Relaxed structures from a DFT study of adsorbed atomic Cl on the (111) surface of Cu (Fm-3m); unreconstructed, with the B step (close-packed, with a triangular microfacet), on the vicinal (332) surface with terraces 11.7 Å wide, one Cl per 7.6 Å of step

They can include metastable forms, forms that only their symmetry keeps from distorting, and reference structures, such as a clean host or a free molecule. Many lattices were held, and may come from another functional.

A slab (27 Cu atoms), relaxed in PBEsol with the first 13 atoms held:
27
Lattice="2.524 0 0 0 11.8387 0 0 0 23.9" pbc="T T F"
Cu 1.262 7.534 5.503
Cu 0 9.686 5.884
Cu 1.262 0 6.264
Cu 0 2.152 6.645
Cu 1.262 4.305 7.025
Cu 0 6.457 7.406
Cu 1.262 8.61 7.786
Cu 0 10.762 8.167
Cu 1.262 1.076 8.547
Cu 0 3.229 8.928
Cu 1.262 5.381 9.308
Cu 0 7.534 9.689
Cu 1.262 9.686 10.069
Cu 0 -0.001 10.435
Cu 1.262 2.156 10.806
Cu 0 4.316 11.184
Cu 1.262 6.452 11.583
Cu 0 8.594 11.961
Cu 1.262 10.753 12.326
Cu 0 1.076 12.69
Cu 1.262 3.249 13.05
Cu 0 5.446 13.507
Cu 1.262 7.568 13.879
Cu 0 9.702 14.222
Cu 1.262 11.835 14.578
Cu 0 2.125 14.939
Cu 1.262 4.239 15.244

A slab (1 Cl and 81 Cu atoms), relaxed in PBEsol with the first 39 atoms held:
82
Lattice="7.5721 0 0 0 11.8387 0 0 0 23.9" pbc="T T F"
Cu 1.262 7.534 5.503
Cu 3.786 7.534 5.503
Cu 6.31 7.534 5.503
Cu 0 9.686 5.884
Cu 2.524 9.686 5.884
Cu 5.048 9.686 5.884
Cu 1.262 0 6.264
Cu 3.786 0 6.264
Cu 6.31 0 6.264
Cu 0 2.152 6.645
Cu 2.524 2.152 6.645
Cu 5.048 2.152 6.645
Cu 1.262 4.305 7.025
Cu 3.786 4.305 7.025
Cu 6.31 4.305 7.025
Cu 0 6.457 7.406
Cu 2.524 6.457 7.406
Cu 5.048 6.457 7.406
Cu 1.262 8.61 7.786
Cu 3.786 8.61 7.786
Cu 6.31 8.61 7.786
Cu 0 10.762 8.167
Cu 2.524 10.762 8.167
Cu 5.048 10.762 8.167
Cu 1.262 1.076 8.547
Cu 3.786 1.076 8.547
Cu 6.31 1.076 8.547
Cu 0 3.229 8.928
Cu 2.524 3.229 8.928
Cu 5.048 3.229 8.928
Cu 1.262 5.381 9.308
Cu 3.786 5.381 9.308
Cu 6.31 5.381 9.308
Cu 0 7.534 9.689
Cu 2.524 7.534 9.689
Cu 5.048 7.534 9.689
Cu 1.262 9.686 10.069
Cu 3.786 9.686 10.069
Cu 6.31 9.686 10.069
Cu 0 11.837 10.438
Cu 2.522 11.836 10.436
Cu 5.05 11.836 10.436
Cu 3.786 2.138 10.822
Cu 1.259 2.15 10.805
Cu 6.313 2.15 10.805
Cu 0 4.305 11.182
Cu 2.524 4.307 11.179
Cu 5.048 4.307 11.179
Cu 1.261 6.446 11.57
Cu 3.786 6.449 11.573
Cu 6.311 6.446 11.57
Cu 0 8.605 11.984
Cu 2.52 8.591 11.954
Cu 5.052 8.591 11.954
Cu 1.257 10.756 12.342
Cu 3.786 10.762 12.316
Cu 6.315 10.756 12.342
Cu 0 1.066 12.708
Cu 2.503 1.066 12.715
Cu 5.069 1.066 12.715
Cu 1.265 3.246 13.047
Cu 3.786 3.245 13.044
Cu 6.307 3.246 13.047
Cu 0 5.433 13.488
Cu 2.525 5.433 13.486
Cu 5.047 5.433 13.486
Cu 1.272 7.535 13.859
Cu 3.786 7.54 13.869
Cu 6.3 7.535 13.859
Cu 2.548 9.683 14.187
Cu 5.024 9.683 14.187
Cu 0 9.631 14.25
Cu 1.304 0.023 14.639
Cu 3.786 0.006 14.566
Cu 6.269 0.023 14.639
Cu 0 2.18 14.925
Cu 2.53 2.161 14.943
Cu 5.042 2.161 14.943
Cu 1.266 4.274 15.245
Cu 3.786 4.269 15.243
Cu 6.306 4.274 15.245
Cl 0 10.795 16.262

A slab (1 Cl and 81 Cu atoms), relaxed in PBEsol with the first 39 atoms held:
82
Lattice="7.5721 0 0 0 11.8387 0 0 0 23.9" pbc="T T F"
Cu 1.262 7.534 5.503
Cu 3.786 7.534 5.503
Cu 6.31 7.534 5.503
Cu 0 9.686 5.884
Cu 2.524 9.686 5.884
Cu 5.048 9.686 5.884
Cu 1.262 0 6.264
Cu 3.786 0 6.264
Cu 6.31 0 6.264
Cu 0 2.152 6.645
Cu 2.524 2.152 6.645
Cu 5.048 2.152 6.645
Cu 1.262 4.305 7.025
Cu 3.786 4.305 7.025
Cu 6.31 4.305 7.025
Cu 0 6.457 7.406
Cu 2.524 6.457 7.406
Cu 5.048 6.457 7.406
Cu 1.262 8.61 7.786
Cu 3.786 8.61 7.786
Cu 6.31 8.61 7.786
Cu 0 10.762 8.167
Cu 2.524 10.762 8.167
Cu 5.048 10.762 8.167
Cu 1.262 1.076 8.547
Cu 3.786 1.076 8.547
Cu 6.31 1.076 8.547
Cu 0 3.229 8.928
Cu 2.524 3.229 8.928
Cu 5.048 3.229 8.928
Cu 1.262 5.381 9.308
Cu 3.786 5.381 9.308
Cu 6.31 5.381 9.308
Cu 0 7.534 9.689
Cu 2.524 7.534 9.689
Cu 5.048 7.534 9.689
Cu 1.262 9.686 10.069
Cu 3.786 9.686 10.069
Cu 6.31 9.686 10.069
Cu 0.002 0.005 10.445
Cu 2.522 0.005 10.445
Cu 5.048 11.837 10.434
Cu 1.262 2.155 10.82
Cu 3.785 2.153 10.81
Cu 6.312 2.153 10.81
Cu 0.002 4.309 11.186
Cu 2.522 4.309 11.186
Cu 5.048 4.302 11.191
Cu 1.262 6.449 11.575
Cu 3.782 6.444 11.578
Cu 6.314 6.444 11.578
Cu 0.001 8.588 11.96
Cu 2.523 8.588 11.96
Cu 5.048 8.587 11.959
Cu 3.785 10.749 12.321
Cu 6.311 10.749 12.321
Cu 1.262 10.752 12.32
Cu 0.002 1.087 12.726
Cu 2.522 1.087 12.726
Cu 5.048 1.068 12.686
Cu 1.262 3.25 13.084
Cu 3.772 3.234 13.061
Cu 6.324 3.234 13.061
Cu 0.01 5.432 13.506
Cu 2.514 5.432 13.506
Cu 5.048 5.442 13.483
Cu 1.262 7.552 13.881
Cu 3.785 7.551 13.872
Cu 6.311 7.551 13.872
Cu -0.001 9.684 14.217
Cu 2.525 9.684 14.217
Cu 5.048 9.687 14.213
Cu 1.262 11.798 14.565
Cu 3.792 11.813 14.573
Cu 6.304 11.813 14.573
Cu 5.048 2.113 14.927
Cu 2.55 2.101 15.007
Cu 7.546 2.101 15.007
Cu 3.816 4.263 15.227
Cu 6.28 4.263 15.227
Cu 1.262 4.314 15.294
Cl 1.262 2.706 16.925

A slab (1 Cl and 81 Cu atoms), relaxed in PBEsol with the first 39 atoms held:
82
Lattice="7.5721 0 0 0 11.8387 0 0 0 23.9" pbc="T T F"
Cu 1.262 7.534 5.503
Cu 3.786 7.534 5.503
Cu 6.31 7.534 5.503
Cu 0 9.686 5.884
Cu 2.524 9.686 5.884
Cu 5.048 9.686 5.884
Cu 1.262 0 6.264
Cu 3.786 0 6.264
Cu 6.31 0 6.264
Cu 0 2.152 6.645
Cu 2.524 2.152 6.645
Cu 5.048 2.152 6.645
Cu 1.262 4.305 7.025
Cu 3.786 4.305 7.025
Cu 6.31 4.305 7.025
Cu 0 6.457 7.406
Cu 2.524 6.457 7.406
Cu 5.048 6.457 7.406
Cu 1.262 8.61 7.786
Cu 3.786 8.61 7.786
Cu 6.31 8.61 7.786
Cu 0 10.762 8.167
Cu 2.524 10.762 8.167
Cu 5.048 10.762 8.167
Cu 1.262 1.076 8.547
Cu 3.786 1.076 8.547
Cu 6.31 1.076 8.547
Cu 0 3.229 8.928
Cu 2.524 3.229 8.928
Cu 5.048 3.229 8.928
Cu 1.262 5.381 9.308
Cu 3.786 5.381 9.308
Cu 6.31 5.381 9.308
Cu 0 7.534 9.689
Cu 2.524 7.534 9.689
Cu 5.048 7.534 9.689
Cu 1.262 9.686 10.069
Cu 3.786 9.686 10.069
Cu 6.31 9.686 10.069
Cu 0 11.837 10.432
Cu 2.524 11.837 10.432
Cu 5.048 11.836 10.434
Cu 1.262 2.157 10.814
Cu 3.786 2.153 10.809
Cu 6.31 2.153 10.809
Cu 0.003 4.307 11.179
Cu 2.521 4.307 11.179
Cu 5.048 4.308 11.179
Cu 1.262 6.459 11.593
Cu 3.787 6.459 11.57
Cu 6.309 6.459 11.57
Cu 5.048 8.605 11.95
Cu 0.016 8.584 11.987
Cu 2.508 8.584 11.987
Cu 1.262 10.758 12.325
Cu 3.785 10.757 12.321
Cu 6.311 10.757 12.321
Cu 0.002 1.075 12.691
Cu 2.522 1.075 12.691
Cu 5.048 1.074 12.693
Cu 3.786 3.237 13.054
Cu 6.31 3.237 13.054
Cu 1.262 3.26 13.083
Cu 2.552 5.416 13.442
Cu 7.544 5.416 13.442
Cu 5.048 5.443 13.484
Cu 3.802 7.572 13.856
Cu 6.294 7.572 13.856
Cu 1.262 7.536 13.998
Cu 2.526 9.718 14.213
Cu 5.048 9.719 14.21
Cu 7.57 9.718 14.213
Cu 1.262 0.009 14.584
Cu 3.782 0.011 14.582
Cu 6.314 0.011 14.582
Cu 0.012 2.154 14.943
Cu 2.512 2.154 14.943
Cu 5.048 2.123 14.952
Cu 3.805 4.245 15.235
Cu 6.291 4.245 15.235
Cu 1.262 4.322 15.304
Cl 1.262 6.433 16.081

A slab (1 Cl and 81 Cu atoms), relaxed in PBEsol with the first 39 atoms held:
82
Lattice="7.5721 0 0 0 11.8387 0 0 0 23.9" pbc="T T F"
Cu 1.262 7.534 5.503
Cu 3.786 7.534 5.503
Cu 6.31 7.534 5.503
Cu 0 9.686 5.884
Cu 2.524 9.686 5.884
Cu 5.048 9.686 5.884
Cu 1.262 0 6.264
Cu 3.786 0 6.264
Cu 6.31 0 6.264
Cu 0 2.152 6.645
Cu 2.524 2.152 6.645
Cu 5.048 2.152 6.645
Cu 1.262 4.305 7.025
Cu 3.786 4.305 7.025
Cu 6.31 4.305 7.025
Cu 0 6.457 7.406
Cu 2.524 6.457 7.406
Cu 5.048 6.457 7.406
Cu 1.262 8.61 7.786
Cu 3.786 8.61 7.786
Cu 6.31 8.61 7.786
Cu 0 10.762 8.167
Cu 2.524 10.762 8.167
Cu 5.048 10.762 8.167
Cu 1.262 1.076 8.547
Cu 3.786 1.076 8.547
Cu 6.31 1.076 8.547
Cu 0 3.229 8.928
Cu 2.524 3.229 8.928
Cu 5.048 3.229 8.928
Cu 1.262 5.381 9.308
Cu 3.786 5.381 9.308
Cu 6.31 5.381 9.308
Cu 0 7.534 9.689
Cu 2.524 7.534 9.689
Cu 5.048 7.534 9.689
Cu 1.262 9.686 10.069
Cu 3.786 9.686 10.069
Cu 6.31 9.686 10.069
Cu 2.522 -0.001 10.433
Cu 5.05 -0.001 10.433
Cu 0 0.009 10.451
Cu 1.259 2.159 10.816
Cu 3.786 2.153 10.804
Cu 6.313 2.159 10.816
Cu 0 4.31 11.186
Cu 2.522 4.31 11.182
Cu 5.05 4.31 11.182
Cu 1.262 6.447 11.579
Cu 3.786 6.438 11.589
Cu 6.31 6.447 11.579
Cu 0 8.588 11.96
Cu 2.522 8.587 11.958
Cu 5.05 8.587 11.958
Cu 3.786 10.746 12.319
Cu 1.26 10.75 12.322
Cu 6.312 10.75 12.322
Cu 0 1.101 12.736
Cu 2.52 1.07 12.685
Cu 5.052 1.07 12.685
Cu 3.786 3.241 13.04
Cu 1.258 3.26 13.083
Cu 6.314 3.26 13.083
Cu 0 5.431 13.503
Cu 2.512 5.43 13.512
Cu 5.06 5.43 13.512
Cu 1.261 7.551 13.875
Cu 3.786 7.55 13.87
Cu 6.311 7.551 13.875
Cu 0 9.686 14.217
Cu 2.522 9.685 14.215
Cu 5.05 9.685 14.215
Cu 1.266 11.815 14.576
Cu 3.786 11.811 14.57
Cu 6.306 11.815 14.576
Cu 2.539 2.105 14.915
Cu 5.033 2.105 14.915
Cu 0 2.093 15.004
Cu 3.786 4.225 15.224
Cu 1.314 4.287 15.31
Cu 6.258 4.287 15.31
Cl 0 3.564 17.014

A slab (1 Cl and 81 Cu atoms), relaxed in PBEsol with the first 39 atoms held:
82
Lattice="7.5721 0 0 0 11.8387 0 0 0 23.9" pbc="T T F"
Cu 1.262 7.534 5.503
Cu 3.786 7.534 5.503
Cu 6.31 7.534 5.503
Cu 0 9.686 5.884
Cu 2.524 9.686 5.884
Cu 5.048 9.686 5.884
Cu 1.262 0 6.264
Cu 3.786 0 6.264
Cu 6.31 0 6.264
Cu 0 2.152 6.645
Cu 2.524 2.152 6.645
Cu 5.048 2.152 6.645
Cu 1.262 4.305 7.025
Cu 3.786 4.305 7.025
Cu 6.31 4.305 7.025
Cu 0 6.457 7.406
Cu 2.524 6.457 7.406
Cu 5.048 6.457 7.406
Cu 1.262 8.61 7.786
Cu 3.786 8.61 7.786
Cu 6.31 8.61 7.786
Cu 0 10.762 8.167
Cu 2.524 10.762 8.167
Cu 5.048 10.762 8.167
Cu 1.262 1.076 8.547
Cu 3.786 1.076 8.547
Cu 6.31 1.076 8.547
Cu 0 3.229 8.928
Cu 2.524 3.229 8.928
Cu 5.048 3.229 8.928
Cu 1.262 5.381 9.308
Cu 3.786 5.381 9.308
Cu 6.31 5.381 9.308
Cu 0 7.534 9.689
Cu 2.524 7.534 9.689
Cu 5.048 7.534 9.689
Cu 1.262 9.686 10.069
Cu 3.786 9.686 10.069
Cu 6.31 9.686 10.069
Cu 0 -0.001 10.431
Cu 2.523 11.833 10.438
Cu 5.05 11.833 10.438
Cu 1.26 2.151 10.807
Cu 3.786 2.151 10.808
Cu 6.312 2.151 10.807
Cu 0 4.312 11.182
Cu 2.524 4.314 11.183
Cu 5.048 4.314 11.183
Cu 1.26 6.455 11.584
Cu 3.786 6.451 11.576
Cu 6.312 6.455 11.584
Cu 0 8.6 11.973
Cu 2.518 8.594 11.965
Cu 5.054 8.594 11.965
Cu 1.257 10.75 12.334
Cu 6.315 10.75 12.334
Cu 3.786 10.753 12.33
Cu 0 1.067 12.697
Cu 2.521 1.071 12.692
Cu 5.051 1.071 12.692
Cu 1.263 3.246 13.049
Cu 6.309 3.246 13.049
Cu 3.786 3.244 13.05
Cu 0 5.433 13.496
Cu 2.526 5.434 13.499
Cu 5.046 5.434 13.499
Cu 1.274 7.541 13.874
Cu 6.298 7.541 13.874
Cu 3.786 7.553 13.872
Cu 0 9.697 14.236
Cu 2.543 9.699 14.22
Cu 5.029 9.699 14.22
Cu 1.273 0.021 14.584
Cu 3.786 0.007 14.577
Cu 6.299 0.021 14.584
Cu 0 2.141 14.942
Cu 2.525 2.137 14.943
Cu 5.047 2.137 14.943
Cu 1.263 4.249 15.244
Cu 3.786 4.247 15.245
Cu 6.309 4.249 15.244
Cl 0 9.329 16.364

A slab (1 Cl and 81 Cu atoms), relaxed in PBEsol with the first 39 atoms held:
82
Lattice="7.5721 0 0 0 11.8387 0 0 0 23.9" pbc="T T F"
Cu 1.262 7.534 5.503
Cu 3.786 7.534 5.503
Cu 6.31 7.534 5.503
Cu 0 9.686 5.884
Cu 2.524 9.686 5.884
Cu 5.048 9.686 5.884
Cu 1.262 0 6.264
Cu 3.786 0 6.264
Cu 6.31 0 6.264
Cu 0 2.152 6.645
Cu 2.524 2.152 6.645
Cu 5.048 2.152 6.645
Cu 1.262 4.305 7.025
Cu 3.786 4.305 7.025
Cu 6.31 4.305 7.025
Cu 0 6.457 7.406
Cu 2.524 6.457 7.406
Cu 5.048 6.457 7.406
Cu 1.262 8.61 7.786
Cu 3.786 8.61 7.786
Cu 6.31 8.61 7.786
Cu 0 10.762 8.167
Cu 2.524 10.762 8.167
Cu 5.048 10.762 8.167
Cu 1.262 1.076 8.547
Cu 3.786 1.076 8.547
Cu 6.31 1.076 8.547
Cu 0 3.229 8.928
Cu 2.524 3.229 8.928
Cu 5.048 3.229 8.928
Cu 1.262 5.381 9.308
Cu 3.786 5.381 9.308
Cu 6.31 5.381 9.308
Cu 0 7.534 9.689
Cu 2.524 7.534 9.689
Cu 5.048 7.534 9.689
Cu 1.262 9.686 10.069
Cu 3.786 9.686 10.069
Cu 6.31 9.686 10.069
Cu 0 0.006 10.44
Cu 2.523 0 10.434
Cu 5.049 0 10.434
Cu 1.262 2.163 10.816
Cu 3.786 2.157 10.809
Cu 6.31 2.163 10.816
Cu 0 4.309 11.191
Cu 2.523 4.312 11.185
Cu 5.049 4.312 11.185
Cu 1.264 6.45 11.58
Cu 3.786 6.443 11.588
Cu 6.308 6.45 11.58
Cu 0 8.595 11.958
Cu 2.524 8.594 11.957
Cu 5.048 8.594 11.957
Cu 1.262 10.755 12.322
Cu 3.786 10.754 12.323
Cu 6.31 10.755 12.322
Cu 0 1.091 12.695
Cu 2.522 1.078 12.688
Cu 5.05 1.078 12.688
Cu 3.786 3.247 13.051
Cu 1.265 3.275 13.096
Cu 6.307 3.275 13.096
Cu 0 5.437 13.494
Cu 2.516 5.433 13.515
Cu 5.056 5.433 13.515
Cu 1.263 7.562 13.865
Cu 3.786 7.556 13.87
Cu 6.309 7.562 13.865
Cu 0 9.696 14.215
Cu 2.524 9.697 14.214
Cu 5.048 9.697 14.214
Cu 1.264 11.827 14.575
Cu 3.786 11.83 14.575
Cu 6.308 11.827 14.575
Cu 0 2.109 14.926
Cu 2.526 2.12 14.931
Cu 5.046 2.12 14.931
Cu 3.786 4.227 15.234
Cu 1.288 4.272 15.349
Cu 6.284 4.272 15.349
Cl 0 4.638 17.118

A slab (1 Cl and 81 Cu atoms), relaxed in PBEsol with the first 39 atoms held:
82
Lattice="7.5721 0 0 0 11.8387 0 0 0 23.9" pbc="T T F"
Cu 1.262 7.534 5.503
Cu 3.786 7.534 5.503
Cu 6.31 7.534 5.503
Cu 0 9.686 5.884
Cu 2.524 9.686 5.884
Cu 5.048 9.686 5.884
Cu 1.262 0 6.264
Cu 3.786 0 6.264
Cu 6.31 0 6.264
Cu 0 2.152 6.645
Cu 2.524 2.152 6.645
Cu 5.048 2.152 6.645
Cu 1.262 4.305 7.025
Cu 3.786 4.305 7.025
Cu 6.31 4.305 7.025
Cu 0 6.457 7.406
Cu 2.524 6.457 7.406
Cu 5.048 6.457 7.406
Cu 1.262 8.61 7.786
Cu 3.786 8.61 7.786
Cu 6.31 8.61 7.786
Cu 0 10.762 8.167
Cu 2.524 10.762 8.167
Cu 5.048 10.762 8.167
Cu 1.262 1.076 8.547
Cu 3.786 1.076 8.547
Cu 6.31 1.076 8.547
Cu 0 3.229 8.928
Cu 2.524 3.229 8.928
Cu 5.048 3.229 8.928
Cu 1.262 5.381 9.308
Cu 3.786 5.381 9.308
Cu 6.31 5.381 9.308
Cu 0 7.534 9.689
Cu 2.524 7.534 9.689
Cu 5.048 7.534 9.689
Cu 1.262 9.686 10.069
Cu 3.786 9.686 10.069
Cu 6.31 9.686 10.069
Cu 0.003 11.834 10.436
Cu 2.521 11.834 10.436
Cu 5.048 11.826 10.44
Cu 1.262 2.147 10.806
Cu 3.783 2.144 10.808
Cu 6.313 2.144 10.808
Cu 0 4.303 11.182
Cu 2.524 4.303 11.182
Cu 5.048 4.304 11.179
Cu 1.262 6.445 11.572
Cu 3.786 6.442 11.572
Cu 6.31 6.442 11.572
Cu 0.002 8.597 11.973
Cu 2.522 8.597 11.973
Cu 5.048 8.586 11.952
Cu 1.262 10.744 12.347
Cu 3.775 10.741 12.333
Cu 6.321 10.741 12.333
Cu 0.012 1.057 12.707
Cu 2.512 1.057 12.707
Cu 5.048 1.069 12.681
Cu 1.262 3.238 13.049
Cu 3.788 3.235 13.045
Cu 6.308 3.235 13.045
Cu 2.527 5.419 13.492
Cu 5.048 5.421 13.491
Cu 7.569 5.419 13.492
Cu 1.262 7.515 13.844
Cu 3.795 7.531 13.859
Cu 6.301 7.531 13.859
Cu 5.048 9.68 14.201
Cu 2.561 9.657 14.256
Cu 7.535 9.657 14.256
Cu 1.262 0.028 14.639
Cu 3.811 0.01 14.561
Cu 6.285 0.01 14.561
Cu 2.53 2.143 14.941
Cu 5.048 2.136 14.942
Cu 7.566 2.143 14.941
Cu 1.262 4.248 15.244
Cu 3.787 4.246 15.242
Cu 6.309 4.246 15.242
Cl 1.262 10.091 16.158

A slab (1 Cl and 81 Cu atoms), relaxed in PBEsol with the first 39 atoms held:
82
Lattice="7.5721 0 0 0 11.8387 0 0 0 23.9" pbc="T T F"
Cu 1.262 7.534 5.503
Cu 3.786 7.534 5.503
Cu 6.31 7.534 5.503
Cu 0 9.686 5.884
Cu 2.524 9.686 5.884
Cu 5.048 9.686 5.884
Cu 1.262 0 6.264
Cu 3.786 0 6.264
Cu 6.31 0 6.264
Cu 0 2.152 6.645
Cu 2.524 2.152 6.645
Cu 5.048 2.152 6.645
Cu 1.262 4.305 7.025
Cu 3.786 4.305 7.025
Cu 6.31 4.305 7.025
Cu 0 6.457 7.406
Cu 2.524 6.457 7.406
Cu 5.048 6.457 7.406
Cu 1.262 8.61 7.786
Cu 3.786 8.61 7.786
Cu 6.31 8.61 7.786
Cu 0 10.762 8.167
Cu 2.524 10.762 8.167
Cu 5.048 10.762 8.167
Cu 1.262 1.076 8.547
Cu 3.786 1.076 8.547
Cu 6.31 1.076 8.547
Cu 0 3.229 8.928
Cu 2.524 3.229 8.928
Cu 5.048 3.229 8.928
Cu 1.262 5.381 9.308
Cu 3.786 5.381 9.308
Cu 6.31 5.381 9.308
Cu 0 7.534 9.689
Cu 2.524 7.534 9.689
Cu 5.048 7.534 9.689
Cu 1.262 9.686 10.069
Cu 3.786 9.686 10.069
Cu 6.31 9.686 10.069
Cu 0 0 10.435
Cu 2.524 0.006 10.439
Cu 5.048 0 10.435
Cu 1.261 2.165 10.815
Cu 3.787 2.165 10.815
Cu 6.31 2.159 10.808
Cu 0 4.314 11.182
Cu 2.524 4.311 11.188
Cu 5.048 4.314 11.182
Cu 6.31 6.448 11.584
Cu 1.261 6.453 11.578
Cu 3.787 6.453 11.578
Cu 2.524 8.597 11.957
Cu 5.049 8.597 11.957
Cu 7.571 8.597 11.957
Cu 1.263 10.757 12.323
Cu 3.785 10.757 12.323
Cu 6.31 10.755 12.326
Cu 0.001 1.077 12.688
Cu 2.524 1.093 12.694
Cu 5.047 1.077 12.688
Cu 6.31 3.246 13.045
Cu 1.258 3.277 13.095
Cu 3.79 3.277 13.095
Cu 0.008 5.434 13.506
Cu 2.524 5.438 13.488
Cu 5.04 5.434 13.506
Cu 1.261 7.562 13.863
Cu 3.787 7.562 13.863
Cu 6.31 7.556 13.869
Cu 0 9.696 14.217
Cu 2.524 9.695 14.217
Cu 5.048 9.696 14.217
Cu 1.261 11.828 14.575
Cu 3.787 11.828 14.575
Cu 6.31 11.831 14.576
Cu 2.524 2.11 14.922
Cu 5.049 2.123 14.927
Cu 7.571 2.123 14.927
Cu 6.31 4.231 15.226
Cu 1.238 4.279 15.344
Cu 3.81 4.279 15.344
Cl 2.524 4.662 17.114
